Relaxed point defects in TiS2Se3In3 (P-3)

Each is one defect in a periodic cell, named by the atoms that it adds and removes. Nearby atoms may have rearranged, and its site needn't be the most stable one. Unless it was free, the lattice is the bulk crystal's, which may come from another functional.

Ti in place of one In atom (In35S24Se36Ti13, charge +2, atomic moments summing to 0.9 μB), relaxed in r2SCAN+rVV10:
108
Lattice="10.3479 5.9743 0 0 11.9487 0 0 0 23.2992" pbc="T T T"
Ti 5.254 3.094 0.005
Ti 0.062 6.091 -0.002
Ti 6.895 11.936 0.003
Ti 3.518 12.063 0.002
Ti 8.623 14.931 0.002
S 3.454 2.028 1.409
S 0.038 2.072 1.392
S 5.179 5.017 1.388
S 1.755 5.061 1.387
S 8.653 5.067 1.391
S 0.008 8.004 1.407
S 3.484 8.047 1.385
S 6.905 8.005 1.404
S 1.731 10.982 1.382
S 5.204 11.03 1.407
S 8.634 10.983 1.391
S 6.93 14.023 1.415
Se 2.234 7.831 4.636
Se 8.959 7.94 4.644
Se 2.243 3.954 4.673
Se 5.645 5.908 4.745
Se 2.109 11.889 4.674
Se 8.948 15.806 4.655
Se 9.094 11.88 4.776
Se 5.549 9.999 5.089
Se 5.556 13.766 5.082
In 0.941 1.999 5.821
In 0.951 9.795 5.781
In 1.072 5.904 6.01
In 7.953 5.904 6.006
In 4.461 3.98 6.09
In 4.445 7.83 6.069
In 7.986 9.9 6.109
In 7.983 13.836 6.122
In 4.178 11.886 6.247
In 1.156 9.744 8.547
In 1.155 2.076 8.581
Se 2.989 11.889 8.747
In 1.19 5.916 8.814
In 8.081 5.903 8.787
In 4.559 7.822 8.837
In 4.582 3.997 8.861
In 8.245 9.87 8.865
In 8.22 13.871 8.88
Se 5.855 9.833 9.999
Se 2.29 3.881 10.119
Se 5.813 5.931 10.15
Se 9.364 7.808 10.096
Se 2.277 7.964 10.114
Se 5.878 13.996 10.113
Se 9.368 15.939 10.077
Se 9.284 11.874 10.188
Ti 4.738 11.903 10.596
Se 1.184 2.002 13.161
Se 4.621 4.003 13.166
Se 1.199 5.985 13.184
Se 8.083 5.981 13.161
Se 4.627 7.972 13.163
Se 1.195 9.976 13.159
Se 8.096 9.97 13.161
Se 4.585 11.946 13.178
Se 8.096 13.954 13.167
In 2.332 3.993 14.486
In 5.793 5.988 14.465
In 2.335 7.981 14.482
In 9.226 7.968 14.466
In 5.83 9.895 14.47
In 2.214 11.967 14.517
In 9.247 11.964 14.474
In 5.82 14.023 14.462
In 9.239 15.954 14.465
In 5.789 5.989 17.247
In 9.243 11.965 17.248
In 5.774 13.946 17.249
In 9.235 15.95 17.25
In 2.331 4 17.259
In 2.333 7.98 17.257
In 9.228 7.978 17.252
In 5.783 9.976 17.255
In 2.328 11.967 17.297
Se 1.171 2.016 18.545
Se 4.641 3.991 18.521
Se 1.185 5.986 18.541
Se 8.082 5.983 18.535
Se 4.637 7.984 18.524
Se 1.183 9.964 18.545
Se 8.083 9.975 18.522
Se 4.637 11.956 18.533
Se 8.072 13.955 18.514
S 1.782 1.055 21.903
S 0.026 4.015 21.886
S 3.489 4.045 21.9
S 6.924 4.011 21.895
S 1.752 7.009 21.896
S 5.228 7.033 21.898
S 8.653 7.012 21.897
S 0.03 10.02 21.901
S 3.478 9.992 21.886
S 6.934 10.028 21.904
S 5.207 12.985 21.909
S 8.671 13.008 21.91
Ti 1.731 2.982 23.288
Ti 3.446 5.963 23.284
Ti 6.961 6.092 23.293
Ti 5.178 8.958 23.293
Ti 1.804 9.064 23.283
Ti 8.704 9.068 23.289
Ti 10.345 17.913 23.285

Ti in place of one Se atom (In36S24Se35Ti13, charge +2, atomic moments summing to 1.6 μB), relaxed in r2SCAN+rVV10:
108
Lattice="10.3479 5.9743 0 0 11.9487 0 0 0 23.2992" pbc="T T T"
S 3.447 1.995 1.39
S 1.718 4.98 1.378
S 5.17 4.98 1.372
S 8.612 4.981 1.381
S 0 7.967 1.388
S 3.45 7.963 1.375
S 6.897 7.969 1.384
S 10.346 7.964 1.379
S 1.721 10.948 1.372
S 5.166 10.95 1.379
S 8.622 10.951 1.378
S 6.897 13.938 1.385
Se 5.746 5.962 4.731
Se 2.296 11.934 4.662
Se 2.283 3.952 4.817
Se 2.282 7.955 4.807
Se 9.205 7.952 4.815
Se 5.741 9.953 4.813
Se 9.196 11.939 4.783
Se 5.737 13.905 4.818
Se 9.205 15.907 4.808
In 4.606 3.985 6.049
In 1.177 9.994 6.046
In 1.179 1.906 6.053
In 1.136 5.958 6.081
In 8.02 5.952 6.053
In 4.603 7.926 6.053
In 8.048 9.949 6.072
In 4.52 11.926 6.056
In 8.048 13.915 6.083
In 4.604 3.986 8.829
In 8.029 5.963 8.833
In 4.604 7.94 8.833
In 1.275 1.753 8.872
In 1.126 5.952 8.871
In 8.052 9.955 8.86
In 1.259 10.137 8.864
In 4.337 11.932 8.874
In 8.048 13.904 8.873
Se 2.3 3.885 10.124
Se 9.257 7.917 10.113
Se 2.293 8.024 10.125
Se 5.686 9.979 10.114
Se 5.669 13.887 10.125
Se 9.261 15.953 10.127
Se 5.746 5.962 10.157
Se 9.192 11.93 10.191
Ti 2.299 11.946 11.597
Se 4.614 4.012 13.088
Se 1.158 5.985 13.113
Se 8.03 5.986 13.088
Se 4.617 7.956 13.083
Se 8.053 9.967 13.102
Se 8.05 13.958 13.117
Se 1.223 1.881 13.184
Se 1.217 10.078 13.176
Se 4.465 11.959 13.183
In 2.359 4.029 14.415
In 5.752 5.986 14.431
In 2.362 7.94 14.415
In 9.144 7.953 14.409
In 5.762 9.905 14.405
In 9.201 11.961 14.419
In 5.754 14.017 14.418
In 9.143 15.976 14.422
In 2.299 11.954 14.807
In 2.3 3.979 17.215
In 5.75 5.98 17.219
In 2.303 7.984 17.215
In 9.206 7.97 17.21
In 5.748 9.964 17.203
In 9.199 11.957 17.197
In 5.744 13.936 17.219
In 9.219 15.944 17.222
In 2.304 11.967 17.579
Se 4.601 3.98 18.49
Se 1.154 5.978 18.471
Se 8.054 5.977 18.49
Se 4.6 7.979 18.49
Se 8.051 9.961 18.475
Se 8.048 13.953 18.476
Se 1.096 2.081 18.596
Se 1.125 9.891 18.595
Se 4.693 11.936 18.59
S 0.01 3.985 21.88
S 3.446 3.972 21.891
S 1.736 6.977 21.885
S 5.183 6.957 21.886
S 8.638 6.977 21.889
S 3.458 9.959 21.878
S 6.898 9.951 21.889
S 1.735 12.929 21.894
S 8.63 12.932 21.891
S 5.187 12.954 21.899
S 6.908 15.93 21.881
S 10.341 15.923 21.899
Ti 0.002 0.007 23.294
Ti 1.729 2.995 23.288
Ti 3.452 5.98 23.282
Ti 6.894 5.968 23.281
Ti 1.721 8.95 23.287
Ti 5.178 8.968 23.282
Ti 8.619 8.954 23.285
Ti 3.447 11.94 23.292
Ti 10.343 11.942 23.284
Ti 6.904 11.955 23.292
Ti 5.171 14.929 23.293
Ti 8.626 14.943 23.291

Ti in place of one Se atom (In36S24Se35Ti13, charge +4), relaxed in r2SCAN+rVV10:
108
Lattice="10.3479 5.9743 0 0 11.9487 0 0 0 23.2992" pbc="T T T"
Ti 5.175 2.989 0.001
Ti 10.344 5.975 -0.001
Ti 3.453 11.947 -0.002
Ti 6.902 11.948 0
Ti 8.622 14.936 0.004
S 0.001 1.994 1.383
S 3.443 1.993 1.396
S 1.719 4.985 1.382
S 5.166 4.978 1.381
S 8.614 4.987 1.388
S 3.451 7.968 1.382
S 6.893 7.967 1.39
S 1.718 10.948 1.376
S 8.618 10.947 1.387
S 5.166 10.955 1.384
S 6.899 13.942 1.388
S 10.345 13.939 1.396
Se 2.289 11.937 4.588
Se 5.753 5.989 4.706
Se 2.305 4.026 4.757
Se 2.284 8.008 4.801
Se 9.171 7.986 4.76
Se 5.771 9.947 4.757
Se 9.208 11.977 4.759
Se 5.77 13.965 4.752
Se 9.239 15.94 4.803
In 1.183 1.955 5.863
In 4.546 11.959 5.872
In 4.616 4.013 6.008
In 8.023 5.976 6.022
In 4.609 7.947 6.024
In 8.061 9.992 6.039
In 1.143 6.004 6.055
In 1.192 10.032 6.069
In 8.063 13.951 6.054
In 1.162 1.963 8.683
In 4.524 11.949 8.692
In 4.606 4.007 8.782
In 1.133 6.026 8.843
In 8.03 5.984 8.794
In 4.611 7.958 8.796
In 8.064 10.009 8.821
In 8.082 13.956 8.845
In 1.354 10.315 8.908
Se 2.294 3.915 10.07
Se 5.748 5.976 10.117
Se 9.255 7.959 10.062
Se 2.308 8.094 10.095
Se 5.693 10.013 10.068
Se 5.668 13.901 10.074
Se 9.299 16.007 10.093
Se 9.202 11.97 10.164
Ti 2.237 11.782 11.923
Se 1.232 1.788 13.097
Se 4.604 3.962 13.101
Se 1.157 5.933 13.132
Se 8.024 5.94 13.092
Se 4.602 7.921 13.087
Se 8.047 9.933 13.122
Se 4.41 11.904 13.131
Se 8.026 13.93 13.134
Se 1.194 10.008 13.241
In 2.37 3.997 14.448
In 5.744 5.953 14.438
In 9.107 7.905 14.427
In 5.764 9.831 14.435
In 9.194 11.937 14.43
In 2.398 7.827 14.484
In 5.749 14.002 14.461
In 9.054 15.943 14.493
In 2.3 11.957 14.945
In 5.742 5.944 17.227
In 9.214 7.935 17.243
In 5.722 9.932 17.243
In 9.197 11.933 17.202
In 2.277 3.927 17.261
In 2.305 7.953 17.278
In 5.729 13.887 17.271
In 9.201 15.916 17.29
In 2.297 11.938 17.76
Se 4.587 3.947 18.495
Se 1.146 5.941 18.485
Se 8.038 5.961 18.513
Se 4.605 7.933 18.52
Se 8.041 9.931 18.459
Se 8.038 13.91 18.498
Se 1.069 2.062 18.67
Se 1.103 9.84 18.651
Se 4.708 11.895 18.661
S 0.005 3.983 21.889
S 3.448 3.978 21.897
S 1.731 6.975 21.893
S 5.183 6.963 21.894
S 8.631 6.974 21.895
S 3.455 9.957 21.885
S 6.899 9.958 21.896
S 1.735 12.934 21.9
S 8.631 12.938 21.901
S 5.184 12.953 21.906
S 6.904 15.929 21.89
S 10.341 15.927 21.907
Ti 1.726 2.991 23.295
Ti 3.449 5.974 23.292
Ti 6.899 5.973 23.292
Ti 1.724 8.955 23.296
Ti 5.176 8.961 23.291
Ti 8.624 8.962 23.294
Ti 10.347 11.95 23.295

Ti in place of one Se atom (In36S24Se35Ti13, charge +3, atomic moments summing to 1 μB), relaxed in r2SCAN+rVV10:
108
Lattice="10.3479 5.9743 0 0 11.9487 0 0 0 23.2992" pbc="T T T"
Ti 0.002 0.008 0.001
Ti 1.73 2.996 0
Ti 3.45 11.943 0.003
Ti 6.905 11.955 0.003
Ti 5.173 14.932 0.002
Ti 8.625 14.942 0.001
S 3.447 1.995 1.404
S 1.72 4.981 1.394
S 5.17 4.982 1.383
S 8.612 4.984 1.388
S 0 7.97 1.401
S 3.451 7.965 1.382
S 6.897 7.97 1.396
S 10.347 7.965 1.394
S 1.72 10.949 1.387
S 5.167 10.95 1.394
S 8.622 10.953 1.395
S 6.897 13.94 1.4
Se 2.318 11.969 4.64
Se 5.751 5.969 4.707
Se 2.306 7.919 4.738
Se 9.163 15.91 4.739
Se 2.284 3.945 4.814
Se 9.218 7.961 4.812
Se 5.739 9.972 4.815
Se 9.196 11.941 4.783
Se 5.73 13.901 4.818
In 1.169 9.981 5.868
In 4.612 3.996 6.027
In 8.023 5.96 6.025
In 4.607 7.931 6.025
In 1.18 1.912 6.071
In 1.144 5.959 6.057
In 8.048 9.95 6.063
In 4.523 11.932 6.083
In 8.044 13.925 6.059
In 1.185 10.013 8.695
In 4.614 4.002 8.812
In 8.04 5.972 8.811
In 4.607 7.952 8.813
In 1.316 1.718 8.896
In 1.136 5.942 8.855
In 8.05 9.956 8.861
In 4.275 11.952 8.907
In 8.036 13.911 8.857
Se 2.31 3.895 10.087
Se 5.757 5.979 10.126
Se 9.269 7.922 10.078
Se 2.283 8.042 10.071
Se 5.681 9.991 10.079
Se 5.675 13.901 10.087
Se 9.282 15.956 10.076
Se 9.198 11.942 10.155
Ti 2.298 11.941 11.66
Se 4.612 4.007 13.094
Se 1.159 5.982 13.115
Se 8.034 5.979 13.091
Se 4.609 7.957 13.086
Se 8.051 9.962 13.104
Se 8.047 13.957 13.119
Se 1.222 1.879 13.199
Se 1.217 10.078 13.205
Se 4.465 11.957 13.199
In 2.358 4.027 14.429
In 5.752 5.985 14.429
In 2.362 7.929 14.435
In 9.143 7.949 14.419
In 5.761 9.904 14.415
In 9.2 11.959 14.422
In 5.754 14.014 14.433
In 9.136 15.969 14.443
In 2.302 11.957 14.847
In 2.3 3.98 17.231
In 5.749 5.976 17.224
In 2.304 7.976 17.234
In 9.204 7.967 17.224
In 5.748 9.958 17.216
In 9.198 11.955 17.204
In 5.748 13.935 17.236
In 9.215 15.94 17.243
In 2.303 11.968 17.624
Se 4.602 3.981 18.501
Se 1.149 5.974 18.487
Se 8.05 5.975 18.502
Se 4.601 7.973 18.501
Se 8.051 9.961 18.484
Se 8.05 13.947 18.493
Se 1.091 2.085 18.615
Se 1.123 9.885 18.613
Se 4.699 11.931 18.606
S 0.012 3.987 21.896
S 3.447 3.973 21.903
S 1.735 6.977 21.898
S 5.184 6.959 21.896
S 8.639 6.98 21.9
S 3.459 9.961 21.891
S 6.901 9.954 21.902
S 1.737 12.931 21.907
S 8.631 12.933 21.906
S 5.188 12.954 21.915
S 6.908 15.93 21.892
S 10.342 15.925 21.913
Ti 3.452 5.979 23.289
Ti 6.895 5.97 23.287
Ti 1.722 8.951 23.293
Ti 5.181 8.968 23.289
Ti 8.621 8.956 23.295
Ti 10.344 11.944 23.296

Ti in place of one Se atom (In36S24Se35Ti13, charge +1, atomic moments summing to 1 μB), loosely relaxed in r2SCAN+rVV10:
108
Lattice="10.3479 5.9743 0 0 11.9487 0 0 0 23.2992" pbc="T T T"
S 3.445 1.996 1.385
S 1.717 4.982 1.374
S 5.168 4.981 1.367
S 8.61 4.982 1.377
S 3.45 7.964 1.371
S 6.896 7.969 1.377
S 10.344 7.968 1.375
S 1.72 10.95 1.377
S 5.167 10.951 1.375
S 8.62 10.951 1.372
S 6.895 13.94 1.38
S 10.344 13.941 1.383
Se 5.748 5.959 4.744
Se 2.289 7.973 4.821
Se 9.238 7.954 4.839
Se 5.725 9.977 4.833
Se 2.314 11.989 4.755
Se 9.203 11.96 4.774
Se 9.222 15.92 4.828
Se 2.262 3.93 4.859
Se 5.729 13.879 4.857
In 8.052 9.96 6.049
In 4.598 3.977 6.056
In 1.14 5.966 6.084
In 8.028 5.969 6.064
In 4.613 7.936 6.064
In 1.197 10.02 6.073
In 8.05 13.926 6.093
In 1.163 1.923 6.227
In 4.531 11.92 6.2
In 4.581 3.947 8.833
In 8.025 5.971 8.847
In 4.625 7.918 8.848
In 8.059 9.974 8.825
In 1.135 5.959 8.87
In 1.32 10.17 8.892
In 8.046 13.921 8.881
In 4.276 11.806 9.023
In 1.217 1.663 9.059
Se 2.285 3.91 10.131
Se 2.309 8.012 10.132
Se 9.14 7.966 10.147
Se 5.776 9.897 10.146
Se 5.668 13.861 10.121
Se 9.284 15.966 10.123
Se 5.736 5.915 10.156
Se 9.197 11.943 10.181
Ti 2.308 11.971 11.465
Se 4.613 4.01 13.08
Se 1.153 5.991 13.102
Se 8.027 5.987 13.082
Se 4.618 7.955 13.077
Se 8.059 9.981 13.099
Se 1.221 10.086 13.131
Se 4.463 11.957 13.147
Se 8.054 13.959 13.103
Se 1.22 1.88 13.15
In 2.347 4.02 14.385
In 5.751 5.984 14.422
In 2.352 7.958 14.387
In 9.154 7.958 14.384
In 5.759 9.92 14.381
In 9.204 11.97 14.415
In 5.751 14 14.389
In 9.163 15.976 14.394
In 2.298 11.951 14.753
In 2.297 3.977 17.186
In 5.749 5.979 17.208
In 2.3 7.988 17.188
In 9.208 7.97 17.186
In 5.745 9.967 17.181
In 9.2 11.961 17.191
In 5.743 13.932 17.19
In 9.222 15.943 17.196
In 2.303 11.966 17.528
Se 4.597 3.974 18.472
Se 1.162 5.978 18.457
Se 8.058 5.977 18.474
Se 4.596 7.982 18.475
Se 8.049 9.958 18.459
Se 8.043 13.961 18.462
Se 1.101 2.074 18.574
Se 1.127 9.899 18.575
Se 4.683 11.938 18.569
S 0.011 3.984 21.874
S 3.447 3.974 21.885
S 1.735 6.978 21.882
S 5.184 6.958 21.878
S 8.639 6.975 21.884
S 3.456 9.959 21.875
S 6.898 9.953 21.882
S 1.735 12.929 21.891
S 8.631 12.934 21.885
S 5.185 12.952 21.894
S 6.907 15.929 21.875
S 10.343 15.925 21.896
Ti 0.002 0.005 23.294
Ti 1.727 2.993 23.286
Ti 3.451 5.977 23.278
Ti 6.896 5.97 23.276
Ti 1.722 8.955 23.288
Ti 5.177 8.966 23.278
Ti 8.621 8.956 23.279
Ti 3.448 11.943 23.293
Ti 10.345 11.944 23.28
Ti 6.902 11.953 23.288
Ti 5.172 14.931 23.288
Ti 8.624 14.941 23.288

Ti in place of one S atom (In36S23Se36Ti13, charge +2), loosely relaxed in r2SCAN+rVV10:
108
Lattice="10.3479 5.9743 0 0 11.9487 0 0 0 23.2992" pbc="T T T"
Ti 3.969 5.287 0.029
Ti 2.242 8.155 0.038
Ti 0.607 11.17 0.035
Ti 7.322 11.411 0.022
Ti 9.227 14.284 0.045
Ti 0.43 5.376 0.104
Ti 7.493 5.416 0.06
Ti 5.68 8.21 0.059
S 5.737 4.281 1.413
S 2.309 10.283 1.416
S 5.585 10.309 1.354
S 7.364 13.353 1.421
S 9.176 16.276 1.401
S 0.511 1.374 1.518
S 2.257 4.312 1.46
S 0.507 7.312 1.51
S 3.955 7.266 1.469
S 7.381 7.308 1.495
S 9.032 10.335 1.557
Ti 0.468 3.385 2.635
Se 5.444 14.264 4.549
Se 5.472 6.342 4.564
Se 2.024 8.302 4.615
Se 9.044 8.395 4.596
Se 8.887 12.359 4.61
Se 5.479 10.306 4.681
Se 2.034 12.309 4.669
Se 8.936 16.289 4.66
Se 1.874 4.286 4.771
In 4.395 4.316 5.86
In 7.758 6.32 5.88
In 4.311 8.297 5.936
In 7.787 10.368 5.939
In 7.708 14.321 5.927
In 0.776 6.438 5.99
In 0.9 10.285 5.953
In 4.338 12.31 5.965
In 0.867 2.214 6.15
In 4.292 4.326 8.666
In 7.785 6.383 8.684
In 4.308 8.316 8.71
In 0.894 10.298 8.74
In 7.79 10.313 8.727
In 4.317 12.299 8.745
In 7.745 14.304 8.712
In 0.849 6.331 8.774
In 0.858 2.302 8.918
Se 5.476 6.305 9.928
Se 8.907 16.316 9.946
Se 2.039 4.352 10.02
Se 2.029 8.306 10.025
Se 5.485 10.297 9.982
Se 8.889 12.324 10.016
Se 5.448 14.318 9.985
Se 8.871 8.33 10.071
Se 2.051 12.249 10.084
Se 4.464 12.192 13.246
Se 1.003 2.245 13.264
Se 4.46 4.226 13.258
Se 1.01 6.212 13.251
Se 7.907 6.214 13.254
Se 4.458 8.21 13.259
Se 1.004 10.197 13.255
Se 7.906 10.199 13.262
Se 7.902 14.193 13.262
In 5.612 6.217 14.548
In 2.156 8.206 14.545
In 2.164 12.191 14.531
In 9.059 12.197 14.539
In 2.165 4.232 14.56
In 9.049 8.205 14.558
In 5.606 10.205 14.551
In 5.603 14.183 14.556
In 9.058 16.181 14.558
In 2.169 4.221 17.349
In 5.628 6.188 17.331
In 2.157 8.198 17.333
In 9.064 8.2 17.348
In 5.611 10.198 17.34
In 2.174 12.184 17.313
In 9.072 12.172 17.321
In 5.607 14.18 17.347
In 9.058 16.171 17.347
Se 1.024 2.207 18.624
Se 1.005 6.211 18.638
Se 4.47 8.175 18.607
Se 1.021 10.204 18.621
Se 7.913 10.199 18.631
Se 4.454 12.184 18.636
Se 7.922 14.15 18.618
Se 4.464 4.223 18.651
Se 7.912 6.212 18.651
S 3.976 9.175 21.821
S 7.523 15.367 21.826
S 0.41 3.432 21.87
S 2.256 6.305 21.93
S 5.696 6.305 21.931
S 0.543 9.291 21.928
S 9.137 12.309 21.938
S 9.199 6.346 21.988
S 7.419 9.342 21.969
S 2.291 12.351 22.05
S 5.627 12.358 22.003
S 3.944 3.224 22.061
Ti 3.961 10.985 23.138
Ti 1.942 2.491 23.204
Ti 5.965 14.484 23.164
Ti 9.006 8.327 23.292

Se in place of one In atom (In35S24Se37Ti12, charge +1), relaxed in r2SCAN+rVV10:
108
Lattice="10.3479 5.9743 0 0 11.9487 0 0 0 23.2992" pbc="T T T"
Ti 5.175 2.99 0.002
Ti 1.726 8.967 0.004
Ti 5.175 8.966 -0.002
Ti 3.452 11.952 0.01
Ti 6.898 11.951 0.004
Ti 8.622 14.939 0.004
S 0.005 2.001 1.386
S 3.443 1.999 1.407
S 1.717 4.991 1.386
S 5.165 4.979 1.385
S 8.611 4.995 1.388
S 3.456 7.97 1.387
S 6.897 7.97 1.401
S 8.618 10.946 1.388
S 1.716 10.953 1.408
S 5.168 10.96 1.403
S 6.899 13.948 1.408
S 10.343 13.943 1.406
Se 2.275 7.923 4.643
Se 2.302 3.961 4.693
Se 5.772 5.974 4.662
Se 9.185 7.95 4.685
Se 9.214 11.939 4.677
Se 9.189 15.938 4.651
Se 5.712 10.014 4.915
Se 2.37 11.939 4.915
Se 5.72 13.877 4.932
In 1.106 2.028 6.012
In 4.574 4.049 6.005
In 1.151 5.949 5.999
In 8.049 5.96 5.998
In 4.546 7.896 5.958
In 1.114 9.87 5.955
In 8.111 9.95 5.998
In 8.136 13.934 5.99
In 4.595 11.939 6.281
In 4.508 7.869 8.715
In 1.084 9.814 8.708
In 8.178 13.964 8.746
In 1.099 2.039 8.781
In 4.589 4.08 8.772
In 1.148 5.929 8.804
In 8.047 5.969 8.787
In 8.129 9.974 8.764
Se 4.581 11.968 9.166
Se 5.728 9.874 9.984
Se 2.154 11.848 9.996
Se 5.913 14.144 10.026
Se 2.321 3.95 10.108
Se 5.76 6.031 10.102
Se 2.28 7.93 10.098
Se 9.172 7.968 10.11
Se 9.198 11.953 10.108
Se 9.222 15.963 10.104
Se 1.151 1.99 13.216
Se 4.605 3.986 13.216
Se 1.151 5.973 13.222
Se 8.048 5.97 13.221
Se 4.601 7.977 13.217
Se 1.158 9.964 13.22
Se 8.046 9.961 13.218
Se 4.6 11.952 13.191
Se 8.048 13.946 13.218
In 2.306 3.984 14.509
In 5.749 5.983 14.508
In 2.3 7.967 14.512
In 9.197 7.966 14.508
In 5.747 9.97 14.511
In 2.311 11.955 14.51
In 9.198 11.958 14.511
In 5.747 13.938 14.505
In 9.205 15.934 14.511
In 2.302 3.985 17.292
In 5.743 5.98 17.29
In 2.302 7.967 17.293
In 9.199 7.973 17.293
In 5.753 9.958 17.293
In 9.199 11.949 17.294
In 2.3 11.951 17.293
In 5.749 13.942 17.292
In 9.206 15.932 17.295
Se 1.148 1.995 18.579
Se 4.603 3.984 18.578
Se 1.149 5.971 18.578
Se 8.045 5.972 18.572
Se 4.597 7.971 18.58
Se 1.158 9.956 18.583
Se 8.052 9.958 18.582
Se 4.598 11.944 18.58
Se 8.047 13.943 18.578
S 0.006 3.986 21.892
S 3.45 3.981 21.907
S 1.73 6.984 21.908
S 5.184 6.969 21.904
S 8.633 6.978 21.905
S -0.001 9.957 21.916
S 3.453 9.963 21.904
S 6.894 9.962 21.91
S 1.738 12.936 21.913
S 8.628 12.943 21.915
S 5.181 12.95 21.918
S 6.904 15.929 21.899
Ti 0.001 0.003 23.296
Ti 1.726 2.99 23.292
Ti 0.002 5.978 23.294
Ti 3.449 5.977 23.287
Ti 6.898 5.978 23.289
Ti 8.625 8.965 23.29

Se in place of one In atom (In35S24Se37Ti12, charge -1), loosely relaxed in r2SCAN+rVV10:
108
Lattice="10.3479 5.9743 0 0 11.9487 0 0 0 23.2992" pbc="T T T"
Ti 1.667 3.119 0.026
Ti 5.113 3.109 0.001
Ti 3.399 6.108 0.031
Ti 6.84 6.087 0.046
Ti 8.547 9.046 0.041
Ti 5.129 9.108 0.011
Ti 10.283 12.049 0.008
Ti 3.41 12.076 0.023
Ti 10.306 6.078 0.054
Ti 1.663 9.073 0.062
Ti 6.862 12.079 0.078
Ti 8.569 15.05 0.077
S 3.411 2.108 1.421
S 1.676 5.091 1.416
S 5.117 5.078 1.412
S 8.578 5.098 1.447
S 3.422 8.075 1.42
S 6.855 8.082 1.434
S 10.318 8.079 1.412
S 5.12 11.057 1.423
S 8.585 11.052 1.419
S 10.314 14.034 1.446
S 6.849 14.06 1.415
S 1.689 11.064 1.459
Se 5.979 13.998 4.318
Se 5.787 9.904 4.544
Se 5.857 5.939 4.627
Se 9.3 7.853 4.641
Se 9.339 11.839 4.637
Se 2.386 3.818 4.67
Se 2.356 7.859 4.711
Se 9.474 15.921 4.701
Se 2.801 11.774 5.12
In 8.102 13.881 5.747
In 4.784 3.809 5.788
In 7.993 9.876 5.795
In 8.13 5.891 5.92
In 4.745 7.984 5.85
In 1.215 1.842 5.958
In 1.255 5.819 5.953
In 1.308 9.776 6.153
Se 4.333 12.515 6.791
In 8.03 13.775 8.549
In 4.638 3.838 8.573
In 4.607 7.8 8.636
In 8.047 9.853 8.588
In 1.119 1.85 8.728
In 1.187 5.814 8.724
In 8.057 5.861 8.7
In 1.115 9.761 8.905
In 4.401 11.738 9.242
Se 9.193 11.836 9.929
Se 2.374 3.814 9.964
Se 5.751 5.825 9.963
Se 9.144 7.89 10
Se 5.797 9.735 10.039
Se 5.783 13.83 9.977
Se 9.092 15.747 9.997
Se 2.361 7.771 10.069
Se 2.042 11.831 10.273
Se 1.143 1.995 13.234
Se 4.603 3.979 13.215
Se 1.144 5.958 13.211
Se 8.053 5.962 13.208
Se 4.597 7.955 13.229
Se 1.146 9.932 13.242
Se 8.055 9.954 13.218
Se 4.6 11.937 13.221
Se 8.05 13.928 13.221
In 2.306 3.985 14.511
In 5.76 5.967 14.507
In 2.298 7.938 14.518
In 9.186 7.957 14.511
In 5.759 9.947 14.508
In 2.296 11.944 14.506
In 9.201 11.943 14.514
In 5.751 13.939 14.505
In 9.189 15.925 14.515
In 2.306 3.984 17.296
In 5.753 5.972 17.295
In 2.302 7.954 17.301
In 9.198 7.963 17.298
In 5.752 9.958 17.295
In 2.305 11.945 17.293
In 9.203 11.946 17.301
In 5.749 13.936 17.293
In 9.2 15.93 17.302
Se 1.152 1.99 18.581
Se 4.608 3.978 18.585
Se 1.151 5.962 18.598
Se 8.048 5.968 18.594
Se 4.601 7.966 18.582
Se 1.159 9.951 18.584
Se 8.052 9.952 18.587
Se 4.6 11.941 18.588
Se 8.044 13.938 18.587
S 1.694 1.081 21.948
S 3.402 4.089 21.92
S 6.888 4.098 21.937
S 1.696 7.097 21.94
S 5.149 7.063 21.944
S 8.602 7.072 21.946
S 3.409 10.064 21.93
S 6.864 10.066 21.934
S 10.316 10.057 21.917
S 8.598 13.042 21.946
S 5.147 13.051 21.94
S 10.312 16.026 21.957
